Relaxed point defects in RbBa7Lu4Bi4O24 (P-43m)

Each is one defect in a periodic cell, named by the atoms that it adds and removes. Nearby atoms may have rearranged, and its site needn't be the most stable one. Unless it was free, the lattice is the bulk crystal's, which may come from another functional.

One O vacancy (Ba14Bi8Lu8O47Rb2), relaxed in r2SCAN:
79
Lattice="8.5267 8.5267 0 8.5267 0 8.5267 -17.0533 -17.0533 -17.0533" pbc="T T T"
Lu -14.921 -14.921 -15.117
Lu -10.651 -10.651 -14.944
O -8.485 -10.729 -14.804
O -6.369 -8.535 -14.816
O -12.8 -14.925 -14.666
Ba -12.714 -12.714 -12.83
O -10.739 -10.739 -12.767
Ba -8.624 -8.624 -12.816
O -4.359 -6.397 -11.015
O -6.377 -8.424 -10.901
O -8.574 -10.717 -10.798
Lu -10.643 -14.936 -10.676
Bi -10.664 -10.664 -10.667
Lu -6.405 -10.663 -10.672
O -8.479 -14.838 -10.59
Bi -6.382 -6.382 -10.57
O -2.159 -4.234 -10.573
O -4.23 -10.64 -10.546
Ba -8.569 -12.75 -8.585
O -6.234 -6.234 -8.578
O -2.105 -2.105 -8.582
O -6.46 -10.865 -8.489
Ba -4.197 -8.578 -8.455
O -2.297 -6.454 -8.497
Ba -4.206 -4.206 -8.465
Rb -0.018 -0.018 -8.526
O -4.3 -10.698 -6.516
O -6.301 -8.58 -6.511
O -2.112 -4.296 -6.526
Bi -6.397 -10.674 -6.396
Bi -2.129 -6.394 -6.398
Lu -2.11 -2.11 -6.422
Lu 2.113 2.113 -6.404
O -2.202 -8.485 -6.277
O -4.23 -6.364 -6.309
O -0.008 -6.369 -6.289
O 0.046 -2.16 -6.252
O 2.128 -4.273 -6.139
O -2.117 -6.273 -4.308
Ba -4.282 -4.282 -4.288
Ba -0.105 -4.2 -4.296
O 2.253 -1.967 -4.312
Ba -0.001 -0.001 -4.283
Ba 4.242 0.021 -4.281
O 2.005 2.005 -4.251
O -2.269 -2.269 -4.239
O 2.129 -4.359 -2.489
O 0.103 -6.377 -2.374
O -2.19 -8.574 -2.271
O -0.044 -2.17 -2.305
O 4.222 2.155 -2.274
Bi 2.129 2.129 -2.169
Lu -2.136 -6.405 -2.145
Bi -2.128 -2.128 -2.14
Lu 2.117 -2.116 -2.149
O 2.215 0.047 -2.063
O 4.292 -2.159 -2.046
O 6.413 4.297 -2.019
Ba 4.303 -0.043 -0.058
O 2.293 2.293 -0.076
Ba 4.309 4.309 -0.053
O 6.435 6.435 -0.052
O 2.073 -2.297 0.03
Rb -0.01 -0.01 -0.018
O 6.188 2.067 0.038
Ba 8.476 4.33 0.072
O 4.23 -2.112 2
O 8.473 2.226 2.016
O 6.355 4.227 2.011
Bi 2.133 -2.129 2.129
Bi 6.379 2.13 2.131
O 10.689 4.297 2.218
O 6.367 0.046 2.274
Ba 4.326 -0.105 4.231
O 6.56 2.253 4.215
Ba 8.548 4.242 4.246
O 10.78 6.41 4.219
O 6.357 -0.044 6.222
O 10.681 4.222 6.252
